Relaxed structures: Fm-3m NiSi2(110) on F-43m BP(110)

2 cells of NiSi2(110) on 3 of BP(110), with [001] along [1-1-2]; the film is strained by +3.2% and +3.2% in the plane and −1.9% along its normal. The learned potential PET-MAD placed the film on the substrate, for up to three pairs of terminations. DFT then relaxed up to 6 Å on each side of the interface, with the rest of the substrate held and the rest of the film rigid, and the same atoms of each slab alone.

The strained slab of Fm-3m NiSi2(110) alone (14 Ni and 28 Si atoms), relaxed in r2SCAN+rVV10:
42
Lattice="3.201 4.527 0 -6.4021 4.527 0 0 0 25.6" pbc="T T F"
Si -2.121 2.654 7.2
Si -0.57 4.847 7.2
Si -5.322 4.918 7.2
Si -3.772 7.111 7.2
Ni 1.855 4.882 7.314
Ni -1.346 7.146 7.314
Si -0.517 1.527 9.035
Si 1.027 3.711 9.036
Si -3.718 3.791 9.035
Si -2.174 5.974 9.036
Ni -1.345 3.751 9.194
Ni -4.546 6.014 9.194
Si -2.172 2.581 10.948
Si -5.373 4.845 10.948
Si -0.518 4.92 10.947
Ni 1.856 4.882 10.942
Ni -1.345 7.146 10.942
Si -3.72 7.183 10.947
Si -0.522 1.518 12.801
Si 1.032 3.719 12.802
Si -3.723 3.782 12.801
Ni -1.346 3.751 12.801
Ni -4.547 6.015 12.801
Si -2.168 5.983 12.802
Si -2.18 2.57 14.638
Si -5.381 4.833 14.638
Si -0.51 4.932 14.636
Ni 1.856 4.884 14.649
Ni -1.345 7.147 14.649
Si -3.711 7.195 14.636
Ni -1.346 3.753 16.387
Ni -4.547 6.016 16.387
Si -0.513 1.533 16.541
Si 1.024 3.706 16.539
Si -3.714 3.797 16.541
Si -2.177 5.97 16.539
Ni 1.855 4.884 18.265
Ni -1.346 7.147 18.265
Si -2.115 2.661 18.389
Si -0.575 4.838 18.391
Si -5.316 4.925 18.389
Si -3.776 7.101 18.391
